Relaxed structures from a DFT study of interstitial Mg in Al2SbAs (P-4m2)

They can include metastable forms and reference structures, such as a clean host or a free molecule. Learned potentials proposed many of the starting structures, and made any amorphous part.

A periodic cell (Al24As12MgSb12, charge +2), relaxed in DD-RSH-CAM:
49
Lattice="-4.1789 -8.3578 -5.9181 4.1789 -8.3578 5.9181 -8.3578 4.1789 5.9181" pbc="T T T"
As -2.089 -10.502 -2.927
As -6.366 -6.308 -2.861
Al -2.113 -12.597 -1.588
Al -2.095 -8.418 -1.586
Al -6.262 -4.172 -1.579
Al -2.1 -4.2 -1.597
Al -6.271 -8.429 -1.547
Sb -4.178 -12.561 0.036
Sb -0.005 -12.57 0.022
Sb -4.175 -8.392 0.024
Sb -0.008 -8.389 0.009
Sb -8.362 -4.216 0.028
Sb -4.178 -4.218 0.008
Sb -0.021 -4.22 0.012
Sb -0.022 -0.046 0.027
Sb -8.341 -8.402 0.06
Al -4.167 -10.474 1.621
Al 0.011 -10.459 1.619
Al -8.385 -6.315 1.632
Al -4.144 -6.3 1.592
Al -0.022 -6.305 1.607
Al 0.012 -2.154 1.631
Al -4.125 -2.133 1.595
Al -0.164 -14.663 1.708
Al -8.199 -2.127 1.716
As -6.254 -6.22 2.929
As -10.449 -2.13 2.938
As -6.27 -10.489 3.028
As -2.082 -10.48 2.964
As 2.082 -10.473 2.983
As -2.09 -6.302 2.987
As 2.067 -6.306 2.972
As -6.161 -2.133 3.042
As -2.069 -2.129 2.983
Al -6.284 -12.72 4.256
Al -2.063 -8.4 4.309
Al 2.062 -8.376 4.319
Al -6.262 -8.254 4.255
Al -2.072 -4.215 4.339
Al -6.242 -4.211 4.397
Al -6.255 -0.055 4.399
Sb -4.158 -8.402 5.936
Sb -0.001 -8.403 5.937
Mg -6.271 -10.486 5.955
Sb -4.139 -4.217 5.963
Al -4.218 -6.302 7.535
Al -0.015 -6.309 7.496
Al -4.202 -2.134 7.56
As -2.101 -6.401 8.853

A periodic cell (Al24As12MgSb12, charge +1, net moment 1 μB), relaxed in DD-RSH-CAM:
49
Lattice="-4.1789 -8.3578 -5.9181 4.1789 -8.3578 5.9181 -8.3578 4.1789 5.9181" pbc="T T T"
As -2.081 -10.495 -2.923
As -6.416 -6.308 -2.858
Al -2.11 -12.59 -1.575
Al -2.097 -8.4 -1.586
Al -6.275 -4.177 -1.571
Al -2.087 -4.213 -1.607
Al -6.281 -8.425 -1.541
Sb -0.003 -12.575 0.024
Sb -4.18 -8.389 0.024
Sb -0.008 -8.381 0.007
Sb -8.371 -4.206 0.026
Sb -4.168 -4.223 -0.012
Sb -0.014 -4.225 0.012
Sb -0.016 -0.037 0.028
Sb -8.335 -8.404 0.08
Al -4.188 -10.476 1.622
Al 0 -10.461 1.606
Al -8.373 -6.296 1.628
Al -4.147 -6.29 1.586
Al -0.021 -6.305 1.608
Al -4.096 -2.138 1.579
Al 0.025 -2.149 1.62
Al -0.183 -14.662 1.725
Al -8.186 -2.122 1.73
As -6.248 -6.169 2.929
As -10.451 -2.13 2.921
As -2.092 -10.482 2.959
As 2.073 -10.476 2.978
As -2.093 -6.301 2.992
As 2.072 -6.302 2.975
As -6.113 -2.135 3.03
As -2.052 -2.129 2.983
As -6.267 -10.488 3.051
Al -6.287 -12.736 4.239
Al -6.269 -8.235 4.234
Al -2.071 -8.403 4.318
Al 2.074 -8.38 4.322
Al -2.077 -4.214 4.348
Al -6.231 -4.188 4.404
Al -6.242 -0.081 4.404
Sb -4.171 -8.411 5.926
Sb 0.004 -8.407 5.923
Mg -6.273 -10.485 5.951
Sb -4.135 -4.222 5.982
Sb -0.005 -4.208 5.957
Al -4.223 -6.326 7.532
Al -0.048 -6.322 7.494
Al -4.181 -2.139 7.574
As -2.119 -6.45 8.859

A periodic cell (Al24As12MgSb12), relaxed in DD-RSH-CAM:
49
Lattice="-4.1789 -8.3578 -5.9181 4.1789 -8.3578 5.9181 -8.3578 4.1789 5.9181" pbc="T T T"
As -6.458 -6.271 -2.893
Al -2.105 -12.545 -1.587
Al -6.295 -8.38 -1.57
Al -2.092 -8.346 -1.612
Al -2.069 -4.188 -1.647
Al -6.291 -4.147 -1.599
Sb -4.159 -4.186 -0.062
Sb -0.004 -16.709 0.004
Sb -4.193 -12.532 0.017
Sb -4.186 -8.346 -0.005
Sb -8.379 -4.155 0.003
Sb -8.332 -8.358 0.075
Al -4.062 -2.103 1.539
Al -4.208 -10.436 1.601
Al -0.009 -10.427 1.578
Al -0.018 -6.263 1.594
Al -8.359 -6.235 1.609
Al -4.152 -6.239 1.558
Al 0.044 -2.106 1.593
Al -0.196 -14.627 1.72
Al -8.173 -2.073 1.718
As -2.104 -10.446 2.929
As 2.066 -10.442 2.948
As -6.24 -6.091 2.911
As -10.448 -2.094 2.879
As -6.27 -10.447 3.045
As -10.427 -6.272 2.978
As -2.098 -6.262 2.968
As 2.078 -6.26 2.959
As -6.069 -2.101 2.985
As -2.035 -2.09 2.957
Al -6.285 -12.712 4.195
Al -6.276 -8.18 4.187
Al -2.084 -8.368 4.294
Al 2.089 -8.347 4.296
Al -2.088 -4.173 4.326
Al -6.217 -4.126 4.38
Al -6.224 -0.069 4.377
Mg -6.269 -10.447 5.917
Sb -8.354 -8.367 5.921
Sb -4.188 -8.375 5.893
Sb 0.007 -8.371 5.882
Sb -8.358 -4.158 5.904
Sb -8.358 -0.011 5.905
Sb -4.138 -4.186 5.977
Al -4.23 -6.305 7.509
Al -0.084 -6.298 7.47
Al -4.17 -2.098 7.564
As -2.137 -6.45 8.844

A periodic cell (Al24As12MgSb12), relaxed in DD-RSH-CAM:
49
Lattice="-4.1789 -8.3578 -5.9181 4.1789 -8.3578 5.9181 -8.3578 4.1789 5.9181" pbc="T T T"
As -2.128 -10.408 -2.966
Mg -4.172 -8.363 -2.961
As -6.252 -6.291 -2.955
As -2.129 -6.311 -2.987
Al -2.117 -12.516 -1.625
Al -6.256 -4.17 -1.609
Al -2.152 -4.202 -1.646
Al -6.421 -8.346 -1.444
Al -1.932 -8.349 -1.448
Sb -4.154 -12.546 0.021
Sb -4.172 -8.35 0.04
Sb -8.348 -4.182 -0.021
Sb -4.181 -4.166 0
Al -0.031 -14.483 1.431
Al -0.031 -2.24 1.434
Al -4.173 -10.464 1.612
Al 0.008 -10.438 1.643
Al 0.017 -6.278 1.645
Al -8.366 -6.224 1.617
Al -4.154 -6.234 1.604
Al -8.361 -2.103 1.585
Al -4.172 -2.087 1.596
As -6.257 -6.263 2.937
As -6.267 -2.102 2.932
As 2.098 -10.458 2.971
As -6.274 -10.441 2.958
As -2.085 -10.435 2.97
As -2.073 -6.27 2.974
As 2.101 -6.264 2.99
As -2.066 -2.062 2.97
Al -6.254 -12.54 4.304
Al -2.092 -8.357 4.332
Al 2.052 -8.368 4.31
Al -6.23 -8.344 4.292
Al -6.192 -4.177 4.288
Al -2.044 -4.181 4.319
Al -6.307 -0.015 4.265
Sb -8.355 -8.219 5.838
Sb -8.405 -0.142 5.837
Sb -4.182 -8.364 5.928
Sb -0.006 -8.36 5.932
Sb -4.132 -4.173 5.911
Sb -8.201 -4.179 5.98
Sb -4.333 0.01 5.995
Al -4.187 -6.265 7.502
Al -0.009 -6.279 7.522
Al -4.189 -2.116 7.533
As -2.106 -6.272 8.87
Sb -4.193 -4.184 11.797
